Relaxed structures from a DFT study of gaseous ZnH(SiMe3); name: hydrido(trimethylsilyl)zinc

They can include metastable forms and fragments. An ion may have rearranged or come apart. Learned potentials proposed many of the starting structures.

The neutral form of ZnH(SiMe3) (3 C, 10 H, 1 Si and 1 Zn atoms, singlet), relaxed in ωB97X-D3(BJ):
15
pbc="F F F"
Zn 2.04 0.589 1.485
H 3.272 0.948 2.38
C -0.995 -1.145 1.005
Si 0.167 0.048 0.121
C -0.822 1.592 -0.32
C 0.711 -0.767 -1.49
H -1.858 -1.387 0.363
H -0.489 -2.09 1.258
H -1.384 -0.713 1.941
H -1.687 1.326 -0.952
H -0.21 2.319 -0.878
H -1.206 2.098 0.58
H 1.263 -1.702 -1.304
H -0.167 -1.013 -2.111
H 1.364 -0.103 -2.079

The cation of ZnH(SiMe3) (3 C, 10 H, 1 Si and 1 Zn atoms, charge +1, doublet), relaxed in ωB97X-D3(BJ):
15
pbc="F F F"
Zn -1.051 -2.251 -0.205
H -1.703 -3.647 -0.34
C -1.332 1.053 0.791
Si 0.05 0.107 0.012
C 0.407 0.464 -1.765
C 1.498 -0.29 1.089
H -1.605 0.667 1.784
H -2.228 1.098 0.154
H -0.975 2.091 0.929
H 1.112 -0.254 -2.209
H 0.884 1.461 -1.804
H -0.504 0.513 -2.38
H 2.194 -1.001 0.619
H 1.201 -0.665 2.079
H 2.051 0.655 1.247

The anion of ZnH(SiMe3) (3 C, 10 H, 1 Si and 1 Zn atoms, charge -1, doublet), relaxed in ωB97X-D3(BJ):
15
pbc="F F F"
Zn 1.873 -0.059 2.018
H 2.631 1.031 2.943
C -1.384 -0.922 0.722
Si 0.235 -0.038 0.242
C -0.368 1.65 -0.427
C 0.816 -0.947 -1.328
H -2.096 -0.941 -0.124
H -1.183 -1.961 1.031
H -1.877 -0.415 1.57
H -1.116 1.524 -1.233
H 0.474 2.237 -0.832
H -0.828 2.25 0.376
H 1.093 -1.988 -1.094
H 0.024 -0.961 -2.1
H 1.706 -0.459 -1.762
